Relaxed structures: In0.875Al0.125As/In0.0625Ga0.9375Sb on InAs0.8125Sb0.1875(001)

Each layer is strained to the substrate's lattice, and an alloy is one quasirandom cell.

A superlattice of the two layers (Al3As24Ga22In23Sb24), relaxed in r2SCAN:
96
Lattice="8.7243 0 0 0 8.7243 0 0 0 35.9586" pbc="T T T"
In 0.005 0.007 0.684
In 4.357 0.006 0.678
In 0.003 4.355 0.681
Al 4.356 4.356 0.768
As 2.262 4.347 2.123
As 6.46 4.356 2.103
As 2.181 0.016 2.184
As 6.543 0.006 2.163
In 6.531 2.194 3.645
In 2.193 6.532 3.633
In 6.531 6.531 3.625
In 2.194 2.194 3.69
As 4.365 6.545 5.128
As 8.72 6.536 5.106
As 4.385 2.18 5.181
As 8.703 2.187 5.158
In 4.388 4.385 6.641
In 8.698 4.384 6.634
In 4.387 8.701 6.647
In 8.697 8.701 6.641
As 2.187 0 8.101
As 2.179 4.363 8.078
As 6.546 4.467 8.176
As 6.534 8.62 8.198
In 2.201 2.194 9.574
In 6.529 2.193 9.574
In 2.199 6.531 9.573
Al 6.53 6.53 9.574
As 8.622 6.548 10.928
As 0.002 2.174 11.027
As 4.468 6.454 10.997
As 4.366 2.268 11.093
Al 4.384 4.384 12.405
In 8.704 4.388 12.453
In 4.385 8.698 12.465
In 8.702 8.696 12.476
As 2.309 4.388 13.78
As 6.414 4.366 13.83
As 2.186 8.705 13.936
As 6.539 8.721 13.988
In 2.232 2.235 15.339
In 6.495 2.233 15.393
In 2.232 6.494 15.384
In 6.494 6.492 15.403
As 0.014 2.313 16.799
As 0.006 6.413 16.818
As 4.349 2.189 16.95
As 4.357 6.536 16.971
In 0.006 0.005 18.158
Ga 0.006 4.359 18.217
Ga 4.357 0.005 18.254
Ga 4.357 4.359 18.268
Sb 2.245 0.002 19.817
Sb 6.48 0.004 19.806
Sb 2.17 4.36 19.765
Sb 6.556 4.358 19.754
Ga 2.188 2.193 21.295
Ga 6.536 2.193 21.29
Ga 2.188 6.531 21.292
Ga 6.536 6.532 21.283
Sb 4.363 2.19 22.81
Sb 8.723 2.18 22.8
Sb 4.364 6.534 22.807
Sb 8.722 6.545 22.797
Ga 4.363 -0.001 24.316
Ga 8.723 -0.001 24.317
Ga 4.363 4.363 24.311
Ga 8.723 4.363 24.315
Sb 2.18 0 25.834
Sb 6.544 0 25.836
Sb 2.193 4.362 25.818
Sb 6.531 4.362 25.819
Ga 2.193 2.191 27.34
Ga 6.53 2.191 27.34
Ga 2.193 6.534 27.339
Ga 6.53 6.534 27.34
Sb -0.001 2.252 28.822
Sb -0.001 6.472 28.82
Sb 4.362 2.176 28.878
Sb 4.362 6.548 28.876
Ga 4.362 4.363 30.385
Ga 8.723 4.363 30.398
Ga 4.362 8.723 30.408
In 8.723 8.723 30.462
Sb 2.188 4.364 31.906
Sb 6.535 4.365 31.909
Sb 2.295 8.723 32.037
Sb 6.427 8.722 32.04
Ga 2.227 2.222 33.477
Ga 6.496 2.222 33.481
Ga 2.227 6.502 33.484
Ga 6.496 6.502 33.492
Sb 0.001 2.182 34.906
Sb 0.003 6.542 34.92
Sb 4.359 2.302 35.047
Sb 4.357 6.424 35.059
